Relaxed structures from a DFT study of SiH3 adsorbed on bare C54-TiSi2(001)

They can include metastable forms and reference structures, such as a clean host or a free molecule. Learned potentials proposed many of the starting structures, and made any amorphous part.

A slab (3 H, 65 Si and 32 Ti atoms), relaxed in r2SCAN+rVV10 with the first 48 atoms held:
100
Lattice="12.5473 0 0 -1.763 12.492 0 0 0 23" pbc="T T F"
Si 4.962 0.254 5
Ti 2.242 0.781 5
Si 12.07 1.307 5
Si 9.447 1.816 5
Ti 6.727 2.342 5
Si 4.008 2.869 5
Si 1.384 3.377 5
Ti 11.212 3.904 5
Si 8.493 4.43 5
Si 5.869 4.939 5
Ti 3.15 5.465 5
Si 0.43 5.992 5
Si 10.354 6.5 5
Ti 7.635 7.027 5
Si 4.915 7.553 5
Si 2.292 8.062 5
Ti -0.428 8.588 5
Si 9.4 9.115 5
Si 6.776 9.623 5
Ti 4.057 10.15 5
Si 1.337 10.676 5
Si -1.286 11.184 5
Ti 8.542 11.711 5
Si 5.822 12.238 5
Ti 0 0 7.127
Si 9.828 0.527 7.127
Si 7.204 1.035 7.127
Ti 4.485 1.562 7.127
Si 1.765 2.088 7.127
Si 11.689 2.596 7.127
Ti 8.97 3.123 7.127
Si 6.25 3.65 7.127
Si 3.627 4.158 7.127
Ti 0.907 4.684 7.127
Si 10.735 5.211 7.127
Si 8.112 5.719 7.127
Ti 5.392 6.246 7.127
Si 2.673 6.773 7.127
Si 0.049 7.281 7.127
Ti 9.877 7.808 7.127
Si 7.157 8.334 7.127
Si 4.534 8.842 7.127
Ti 1.815 9.369 7.127
Si -0.905 9.896 7.127
Si 9.019 10.404 7.127
Ti 6.299 10.931 7.127
Si 3.58 11.457 7.127
Si 0.956 11.965 7.127
Si 8.09 2.053 9.248
Ti 11.656 6.25 9.232
Si 6.287 7.331 9.25
Ti 8.079 9.365 9.234
Ti 4.534 12.491 9.235
Si 3.525 0.55 9.338
Si 0.957 1.034 9.339
Ti 10.77 1.551 9.325
Si 5.468 2.546 9.289
Ti 2.708 3.113 9.317
Si -0.032 3.696 9.295
Si 9.876 4.181 9.26
Ti 7.178 4.702 9.331
Si 4.473 5.2 9.26
Si 1.851 5.689 9.271
Si 8.929 6.825 9.289
Ti 3.592 7.816 9.334
Si 0.885 8.327 9.261
Si 10.813 8.796 9.279
Si 5.346 9.951 9.276
Si 2.739 10.448 9.255
Ti 0.015 10.927 9.322
Si 9.846 11.409 9.264
Si 7.241 11.915 9.284
Ti 8.594 0.753 11.39
Ti 0.332 2.375 11.448
Si 10.248 3.046 11.374
Si 7.747 3.177 11.362
Ti 5.16 3.946 11.368
Si 2.131 4.48 11.384
Ti 9.345 5.507 11.384
Si 4.144 6.329 11.39
Si 6.682 6.267 11.389
Ti 1.411 7.016 11.385
Si 11.243 7.441 11.441
Ti 5.741 8.66 11.386
Si 3.03 9.283 11.358
Si 0.474 9.455 11.37
Ti 10.297 10.021 11.394
Si 7.627 10.553 11.444
Si 4.964 11.286 11.426
Si -0.759 12.176 11.446
Si 9.377 12.481 11.419
Si 5.932 1.161 11.488
Si 3.594 1.96 11.504
Si -0.489 5.079 11.453
Si 8.411 8.154 11.456
Ti 2.239 11.718 11.485
Si 2.257 0.833 13.036
H 1.088 2.09 13.11
H 1.698 12.093 13.204
H 2.174 0.801 14.515

A slab (3 H, 65 Si and 32 Ti atoms), relaxed in r2SCAN+rVV10 with the first 48 atoms held:
100
Lattice="12.5473 0 0 -1.763 12.492 0 0 0 23" pbc="T T F"
Si 4.962 0.254 5
Ti 2.242 0.781 5
Si 12.07 1.307 5
Si 9.447 1.816 5
Ti 6.727 2.342 5
Si 4.008 2.869 5
Si 1.384 3.377 5
Ti 11.212 3.904 5
Si 8.493 4.43 5
Si 5.869 4.939 5
Ti 3.15 5.465 5
Si 0.43 5.992 5
Si 10.354 6.5 5
Ti 7.635 7.027 5
Si 4.915 7.553 5
Si 2.292 8.062 5
Ti -0.428 8.588 5
Si 9.4 9.115 5
Si 6.776 9.623 5
Ti 4.057 10.15 5
Si 1.337 10.676 5
Si -1.286 11.184 5
Ti 8.542 11.711 5
Si 5.822 12.238 5
Ti 0 0 7.127
Si 9.828 0.527 7.127
Si 7.204 1.035 7.127
Ti 4.485 1.562 7.127
Si 1.765 2.088 7.127
Si 11.689 2.596 7.127
Ti 8.97 3.123 7.127
Si 6.25 3.65 7.127
Si 3.627 4.158 7.127
Ti 0.907 4.684 7.127
Si 10.735 5.211 7.127
Si 8.112 5.719 7.127
Ti 5.392 6.246 7.127
Si 2.673 6.773 7.127
Si 0.049 7.281 7.127
Ti 9.877 7.808 7.127
Si 7.157 8.334 7.127
Si 4.534 8.842 7.127
Ti 1.815 9.369 7.127
Si -0.905 9.896 7.127
Si 9.019 10.404 7.127
Ti 6.299 10.931 7.127
Si 3.58 11.457 7.127
Si 0.956 11.965 7.127
Si 3.569 0.499 9.268
Si 0.946 1.023 9.266
Ti 10.759 1.567 9.253
Si 8.045 2.064 9.257
Si 5.434 2.58 9.325
Ti 2.704 3.114 9.329
Si -0.021 3.643 9.253
Si 9.9 4.14 9.337
Ti 7.18 4.685 9.341
Si 4.461 5.231 9.337
Si 1.835 5.726 9.253
Ti 11.658 6.255 9.329
Si 8.927 6.788 9.324
Si 6.317 7.307 9.258
Ti 3.601 7.803 9.253
Si 0.869 8.347 9.267
Si 10.794 8.868 9.268
Ti 8.088 9.375 9.252
Si 5.348 9.926 9.277
Si 2.749 10.379 9.28
Ti 0.025 10.931 9.291
Si 9.849 11.484 9.279
Si 7.25 11.934 9.276
Ti 4.51 12.486 9.252
Si 11.255 0.32 11.399
Ti 8.571 0.748 11.399
Si 5.893 1.265 11.435
Si 3.284 1.654 11.387
Ti 0.523 2.351 11.385
Si 2.218 4.597 11.363
Si -0.403 4.772 11.363
Ti 1.292 7.017 11.385
Si 11.079 7.714 11.387
Si 8.469 8.103 11.434
Ti 5.791 8.622 11.4
Si 3.107 9.048 11.4
Si 0.514 9.546 11.391
Ti 10.31 10.201 11.41
Si 7.578 10.615 11.414
Si 5.02 11.247 11.415
Ti 2.289 11.659 11.412
Si -0.461 12.316 11.391
Si 10.296 2.804 11.453
Si 7.698 3.233 11.457
Ti 4.988 3.908 11.546
Ti 9.373 5.461 11.546
Si 6.662 6.136 11.457
Si 4.064 6.567 11.453
Si 7.179 4.684 13.198
H 5.464 4.083 13.315
H 8.893 5.286 13.314
H 7.179 4.685 14.684

A slab (3 H, 65 Si and 32 Ti atoms), relaxed in rev-vdW-DF2 with the first 48 atoms held:
100
Lattice="12.6175 0 0 -1.7729 12.5619 0 0 0 23.1288" pbc="T T F"
Si 4.99 0.255 5.028
Ti 2.255 0.785 5.028
Si 12.138 1.314 5.028
Si 9.5 1.826 5.028
Ti 6.765 2.355 5.028
Si 4.03 2.885 5.028
Si 1.392 3.396 5.028
Ti 11.275 3.926 5.028
Si 8.541 4.455 5.028
Si 5.902 4.967 5.028
Ti 3.168 5.496 5.028
Si 0.432 6.026 5.028
Si 10.412 6.536 5.028
Ti 7.678 7.066 5.028
Si 4.942 7.595 5.028
Si 2.305 8.107 5.028
Ti -0.43 8.636 5.028
Si 9.453 9.166 5.028
Si 6.814 9.677 5.028
Ti 4.08 10.207 5.028
Si 1.344 10.736 5.028
Si -1.293 11.247 5.028
Ti 8.59 11.777 5.028
Si 5.855 12.306 5.028
Ti 0 0 7.167
Si 9.883 0.53 7.167
Si 7.244 1.041 7.167
Ti 4.51 1.571 7.167
Si 1.775 2.1 7.167
Si 11.755 2.611 7.167
Ti 9.02 3.141 7.167
Si 6.285 3.67 7.167
Si 3.647 4.181 7.167
Ti 0.912 4.71 7.167
Si 10.795 5.24 7.167
Si 8.157 5.751 7.167
Ti 5.422 6.281 7.167
Si 2.688 6.811 7.167
Si 0.049 7.322 7.167
Ti 9.932 7.852 7.167
Si 7.197 8.381 7.167
Si 4.559 8.892 7.167
Ti 1.825 9.421 7.167
Si -0.91 9.951 7.167
Si 9.069 10.462 7.167
Ti 6.334 10.992 7.167
Si 3.6 11.521 7.167
Si 0.961 12.032 7.167
Si 0.912 1.04 9.315
Si 8.109 2.1 9.315
Ti 2.722 3.146 9.328
Si -0.032 3.72 9.325
Si 9.924 4.227 9.305
Si 4.51 5.213 9.318
Si 1.857 5.703 9.327
Ti 11.728 6.281 9.292
Si 8.987 6.859 9.333
Si 6.335 7.35 9.305
Si 0.913 8.352 9.305
Si 10.878 8.843 9.333
Ti 8.137 9.421 9.292
Si 5.391 9.999 9.328
Si 2.737 10.489 9.319
Si 9.941 11.475 9.305
Si 7.28 11.982 9.325
Ti 4.526 12.556 9.327
Si 3.578 0.579 9.402
Ti 10.819 1.57 9.385
Si 5.443 2.56 9.401
Ti 7.224 4.72 9.371
Ti 3.624 7.851 9.386
Ti 0.024 10.982 9.372
Ti 8.764 0.792 11.424
Ti 0.254 2.348 11.424
Ti 9.402 5.558 11.442
Si 6.713 6.22 11.438
Si 4.167 6.376 11.448
Ti 1.425 7.025 11.433
Ti 5.822 8.677 11.433
Si 3.08 9.327 11.448
Si 0.534 9.482 11.439
Ti 10.463 10.144 11.442
Si 11.395 0.027 11.451
Si 10.242 3.113 11.451
Si 7.729 3.236 11.468
Ti 5.012 3.92 11.52
Si 2.1 4.409 11.496
Si -0.476 5.05 11.504
Si 11.307 7.479 11.516
Si 8.558 8.223 11.516
Si 7.723 10.652 11.504
Si 5.145 11.294 11.496
Ti 2.234 11.781 11.52
Si -0.482 12.466 11.468
Si 6.191 1.161 11.586
Si 2.824 1.981 11.588
Si 4.508 1.571 13.156
H 5.049 3.222 13.245
H 2.193 12.483 13.244
H 4.512 1.571 14.648

A slab (3 H, 65 Si and 32 Ti atoms), relaxed in vdW-DF2 with the first 48 atoms held:
100
Lattice="12.8861 0 0 -1.8106 12.8293 0 0 0 23.621" pbc="T T F"
Si 5.096 0.261 5.135
Ti 2.303 0.802 5.135
Si 12.396 1.342 5.135
Si 9.702 1.865 5.135
Ti 6.909 2.405 5.135
Si 4.116 2.946 5.135
Si 1.421 3.468 5.135
Ti 11.515 4.009 5.135
Si 8.722 4.55 5.135
Si 6.028 5.072 5.135
Ti 3.235 5.613 5.135
Si 0.442 6.154 5.135
Si 10.634 6.676 5.135
Ti 7.841 7.217 5.135
Si 5.048 7.757 5.135
Si 2.354 8.28 5.135
Ti -0.44 8.82 5.135
Si 9.654 9.361 5.135
Si 6.959 9.883 5.135
Ti 4.166 10.424 5.135
Si 1.373 10.964 5.135
Si -1.321 11.486 5.135
Ti 8.773 12.027 5.135
Si 5.979 12.568 5.135
Ti 0 0 7.319
Si 10.093 0.541 7.319
Si 7.399 1.063 7.319
Ti 4.606 1.604 7.319
Si 1.813 2.144 7.319
Si 12.005 2.666 7.319
Ti 9.212 3.207 7.319
Si 6.419 3.749 7.319
Si 3.725 4.27 7.319
Ti 0.931 4.811 7.319
Si 11.025 5.352 7.319
Si 8.331 5.873 7.319
Ti 5.538 6.415 7.319
Si 2.745 6.956 7.319
Si 0.05 7.478 7.319
Ti 10.144 8.019 7.319
Si 7.35 8.559 7.319
Si 4.656 9.081 7.319
Ti 1.864 9.622 7.319
Si -0.929 10.163 7.319
Si 9.262 10.685 7.319
Ti 6.469 11.226 7.319
Si 3.677 11.766 7.319
Si 0.982 12.288 7.319
Si 3.653 0.576 9.494
Si 0.956 1.03 9.528
Si 8.289 2.193 9.472
Si -0.024 3.797 9.518
Si 10.223 4.229 9.501
Ti 7.377 4.827 9.496
Si 1.906 5.801 9.489
Si 9.333 6.916 9.481
Si 6.37 7.526 9.46
Si 1.004 8.526 9.451
Si 10.945 9.116 9.482
Si 5.513 10.197 9.474
Si 2.698 10.69 9.541
Ti -0.011 11.216 9.531
Si 10.058 11.796 9.479
Si 7.414 12.226 9.494
Ti 4.609 12.819 9.515
Ti 11.031 1.599 9.562
Si 5.47 2.619 9.576
Ti 2.79 3.203 9.579
Si 4.652 5.392 9.597
Ti -0.886 6.424 9.597
Ti 3.685 8.031 9.577
Ti 8.279 9.606 9.604
Si 7.802 7.11 11.36
Si -0.372 9.002 11.401
Ti 8.795 0.832 11.539
Ti 0.291 2.344 11.617
Si 7.831 3.381 11.616
Ti 9.791 5.562 11.616
Ti 1.51 7.217 11.591
Ti 5.875 8.841 11.636
Ti 10.458 10.454 11.599
Si 4.886 11.228 11.611
Ti 2.335 12.153 11.646
Si 11.751 0.116 11.696
Si 6.214 1.413 11.654
Si 10.292 3.029 11.736
Ti 5.039 3.923 11.733
Si 2.749 9.582 11.749
Si -0.446 12.683 11.678
Si 2.555 4.917 11.807
Si -0.024 4.972 11.754
Si 4.467 6.577 11.755
Si 7.417 11.116 11.775
Si 2.691 2.632 12.334
Si 11.836 6.947 12.518
Si 8.404 9.128 12.571
H 3.999 0.3 13.296
Si 4.642 1.825 13.419
H 5.276 3.463 13.527
H 4.923 1.655 14.862

A slab (3 H, 65 Si and 32 Ti atoms), relaxed in optB88-vdW with the first 48 atoms held:
100
Lattice="12.6778 0 0 -1.7814 12.6219 0 0 0 23.2392" pbc="T T F"
Si 5.014 0.257 5.052
Ti 2.265 0.789 5.052
Si 12.195 1.321 5.052
Si 9.545 1.835 5.052
Ti 6.797 2.366 5.052
Si 4.05 2.899 5.052
Si 1.398 3.412 5.052
Ti 11.329 3.945 5.052
Si 8.581 4.476 5.052
Si 5.93 4.99 5.052
Ti 3.183 5.522 5.052
Si 0.434 6.054 5.052
Si 10.462 6.568 5.052
Ti 7.714 7.1 5.052
Si 4.966 7.632 5.052
Si 2.316 8.146 5.052
Ti -0.433 8.677 5.052
Si 9.498 9.21 5.052
Si 6.847 9.723 5.052
Ti 4.099 10.256 5.052
Si 1.351 10.787 5.052
Si -1.299 11.3 5.052
Ti 8.631 11.833 5.052
Si 5.883 12.365 5.052
Ti 0 0 7.201
Si 9.93 0.532 7.201
Si 7.279 1.046 7.201
Ti 4.532 1.578 7.201
Si 1.783 2.11 7.201
Si 11.811 2.623 7.201
Ti 9.063 3.156 7.201
Si 6.315 3.688 7.201
Si 3.665 4.201 7.201
Ti 0.916 4.733 7.201
Si 10.847 5.265 7.201
Si 8.196 5.779 7.201
Ti 5.448 6.311 7.201
Si 2.701 6.843 7.201
Si 0.049 7.357 7.201
Ti 9.98 7.889 7.201
Si 7.231 8.421 7.201
Si 4.581 8.934 7.201
Ti 1.834 9.466 7.201
Si -0.914 9.999 7.201
Si 9.113 10.512 7.201
Ti 6.364 11.045 7.201
Si 3.617 11.576 7.201
Si 0.966 12.089 7.201
Si 9.967 4.25 9.349
Ti 11.782 6.308 9.327
Si 6.362 7.387 9.342
Si 0.919 8.391 9.342
Ti 8.176 9.47 9.327
Si 9.991 11.528 9.349
Si 3.595 0.587 9.444
Si 0.911 1.045 9.354
Ti 10.87 1.578 9.432
Si 8.151 2.111 9.354
Si 5.466 2.57 9.444
Ti 2.736 3.162 9.369
Si -0.035 3.744 9.362
Ti 7.258 4.744 9.416
Si 4.532 5.239 9.359
Si 1.87 5.719 9.365
Si 9.032 6.9 9.376
Ti 3.641 7.889 9.438
Si 10.926 8.878 9.376
Si 5.41 10.06 9.365
Si 2.748 10.539 9.359
Ti 0.024 11.034 9.416
Si 7.315 12.034 9.362
Ti 4.544 12.617 9.368
Si 11.476 0.008 11.51
Ti 8.822 0.796 11.456
Ti 0.238 2.36 11.456
Si 10.264 3.148 11.51
Si 7.753 3.221 11.514
Ti 9.447 5.601 11.477
Si 6.767 6.286 11.487
Si 4.227 6.394 11.5
Ti 1.454 7.056 11.459
Ti 5.824 8.722 11.458
Si 3.052 9.384 11.5
Si 0.514 9.493 11.487
Ti 10.508 10.176 11.477
Si -0.473 12.556 11.514
Ti 5.051 3.945 11.555
Si 2.109 4.435 11.555
Si -0.466 5.078 11.557
Si 11.41 7.451 11.606
Si 8.545 8.328 11.607
Si 7.744 10.7 11.557
Si 5.171 11.342 11.554
Ti 2.228 11.833 11.554
Si 6.243 1.107 11.673
Si 2.818 2.049 11.674
Si 4.532 1.581 13.201
H 5.089 3.218 13.274
H 2.189 12.56 13.272
H 4.534 1.576 14.687

A slab (3 H, 65 Si and 32 Ti atoms), relaxed in RPBE with the first 48 atoms held:
100
Lattice="12.7079 0 0 -1.7856 12.6519 0 0 0 23.2944" pbc="T T F"
Si 5.026 0.257 5.064
Ti 2.271 0.791 5.064
Si 12.225 1.324 5.064
Si 9.568 1.839 5.064
Ti 6.813 2.372 5.064
Si 4.059 2.906 5.064
Si 1.402 3.42 5.064
Ti 11.355 3.954 5.064
Si 8.602 4.487 5.064
Si 5.944 5.002 5.064
Ti 3.19 5.535 5.064
Si 0.435 6.069 5.064
Si 10.486 6.583 5.064
Ti 7.733 7.117 5.064
Si 4.978 7.65 5.064
Si 2.321 8.165 5.064
Ti -0.433 8.698 5.064
Si 9.52 9.232 5.064
Si 6.863 9.746 5.064
Ti 4.109 10.28 5.064
Si 1.354 10.813 5.064
Si -1.302 11.327 5.064
Ti 8.651 11.861 5.064
Si 5.896 12.395 5.064
Ti 0 0 7.218
Si 9.954 0.534 7.218
Si 7.296 1.048 7.218
Ti 4.542 1.582 7.218
Si 1.788 2.115 7.218
Si 11.839 2.629 7.218
Ti 9.085 3.163 7.218
Si 6.33 3.697 7.218
Si 3.673 4.211 7.218
Ti 0.919 4.744 7.218
Si 10.872 5.278 7.218
Si 8.216 5.792 7.218
Ti 5.461 6.326 7.218
Si 2.707 6.86 7.218
Si 0.05 7.374 7.218
Ti 10.003 7.908 7.218
Si 7.249 8.441 7.218
Si 4.592 8.955 7.218
Ti 1.838 9.489 7.218
Si -0.917 10.023 7.218
Si 9.134 10.537 7.218
Ti 6.38 11.071 7.218
Si 3.626 11.604 7.218
Si 0.968 12.118 7.218
Si 0.921 1.051 9.381
Ti 10.896 1.582 9.449
Si 8.163 2.112 9.381
Ti 2.742 3.168 9.392
Si -0.038 3.749 9.397
Si 9.996 4.261 9.37
Ti 7.274 4.754 9.439
Si 4.54 5.251 9.386
Si 1.874 5.743 9.396
Ti 11.81 6.326 9.355
Si 9.045 6.909 9.402
Si 6.383 7.407 9.371
Si 0.915 8.409 9.371
Si 10.961 8.906 9.402
Ti 8.196 9.489 9.354
Si 5.424 10.072 9.397
Si 2.759 10.565 9.386
Ti 0.024 11.061 9.439
Si 10.011 11.554 9.37
Si 7.337 12.066 9.397
Ti 4.556 12.648 9.393
Si 3.594 0.583 9.471
Si 5.489 2.582 9.471
Ti 3.649 7.908 9.452
Si 11.475 0.019 11.523
Ti 8.828 0.798 11.51
Ti 0.26 2.365 11.511
Si 10.32 3.145 11.523
Si 7.793 3.253 11.543
Ti 9.47 5.599 11.528
Si 6.758 6.276 11.513
Si 4.196 6.414 11.521
Ti 1.431 7.073 11.517
Ti 5.866 8.743 11.518
Si 3.101 9.401 11.521
Si 0.541 9.54 11.513
Ti 10.536 10.216 11.528
Si -0.492 12.562 11.542
Ti 5.044 3.947 11.61
Si 2.109 4.438 11.569
Si -0.481 5.09 11.582
Si 11.383 7.536 11.591
Si 8.623 8.278 11.591
Si 7.779 10.725 11.582
Si 5.194 11.378 11.569
Ti 2.255 11.869 11.611
Si 6.238 1.178 11.665
Si 2.852 1.985 11.663
Si 4.545 1.584 13.247
H 5.084 3.233 13.343
H 2.219 12.583 13.343
H 4.542 1.585 14.743

The free adsorbate (3 H and 1 Si atoms, net moment 1 μB), relaxed in optB88-vdW:
4
pbc="F F F"
Si -0.299 -0.032 -0.168
H 0.729 -0.815 -0.904
H 0.058 1.411 -0.134
H -0.488 -0.565 1.206

A slab (64 Si and 32 Ti atoms), relaxed in vdW-DF2 with the first 48 atoms held:
96
Lattice="12.8861 0 0 -1.8106 12.8293 0 0 0 23.621" pbc="T T F"
Si 5.096 0.261 5.135
Ti 2.303 0.802 5.135
Si 12.396 1.342 5.135
Si 9.702 1.865 5.135
Ti 6.909 2.405 5.135
Si 4.116 2.946 5.135
Si 1.421 3.468 5.135
Ti 11.515 4.009 5.135
Si 8.722 4.55 5.135
Si 6.028 5.072 5.135
Ti 3.235 5.613 5.135
Si 0.442 6.154 5.135
Si 10.634 6.676 5.135
Ti 7.841 7.217 5.135
Si 5.048 7.757 5.135
Si 2.354 8.28 5.135
Ti -0.44 8.82 5.135
Si 9.654 9.361 5.135
Si 6.959 9.883 5.135
Ti 4.166 10.424 5.135
Si 1.373 10.964 5.135
Si -1.321 11.486 5.135
Ti 8.773 12.027 5.135
Si 5.979 12.568 5.135
Ti 0 0 7.319
Si 10.093 0.541 7.319
Si 7.399 1.063 7.319
Ti 4.606 1.604 7.319
Si 1.813 2.144 7.319
Si 12.005 2.666 7.319
Ti 9.212 3.207 7.319
Si 6.419 3.749 7.319
Si 3.725 4.27 7.319
Ti 0.931 4.811 7.319
Si 11.025 5.352 7.319
Si 8.331 5.873 7.319
Ti 5.538 6.415 7.319
Si 2.745 6.956 7.319
Si 0.05 7.478 7.319
Ti 10.144 8.019 7.319
Si 7.35 8.559 7.319
Si 4.656 9.081 7.319
Ti 1.864 9.622 7.319
Si -0.929 10.163 7.319
Si 9.262 10.685 7.319
Ti 6.469 11.226 7.319
Si 3.677 11.766 7.319
Si 0.982 12.288 7.319
Si 3.675 0.554 9.453
Si 0.958 1.031 9.525
Si 8.274 2.181 9.471
Si 5.51 2.634 9.534
Ti 2.779 3.212 9.543
Si -0.037 3.794 9.525
Si 10.224 4.211 9.506
Ti 7.382 4.813 9.517
Si 1.899 5.816 9.478
Si 9.333 6.917 9.494
Si 6.368 7.504 9.478
Si 1 8.531 9.465
Si 10.948 9.122 9.493
Si 5.516 10.183 9.47
Ti 0.004 11.219 9.52
Si 10.047 11.825 9.49
Si 7.436 12.225 9.51
Ti 4.629 12.827 9.51
Ti 11.036 1.605 9.567
Si 4.644 5.387 9.563
Ti -0.892 6.427 9.607
Ti 3.676 8.04 9.584
Ti 8.285 9.606 9.617
Si 2.719 10.682 9.563
Si 7.817 7.1 11.38
Si -0.398 8.996 11.402
Ti 8.656 0.79 11.531
Ti 0.517 2.412 11.611
Si 7.707 3.304 11.647
Ti 9.806 5.537 11.633
Ti 1.501 7.206 11.6
Ti 5.886 8.837 11.635
Ti 10.463 10.503 11.607
Si 4.914 11.227 11.608
Ti 2.34 12.205 11.618
Si 11.866 0.215 11.729
Si 5.929 1.405 11.666
Si 10.188 2.978 11.734
Ti 5.037 3.968 11.66
Si 2.418 4.8 11.717
Si 4.429 6.557 11.736
Si -0.379 12.636 11.683
Si -0.104 4.948 11.794
Si 2.805 9.608 11.782
Si 7.413 11.116 11.825
Si 3.002 2.548 12.195
Si 11.823 6.942 12.54
Si 8.424 9.143 12.573
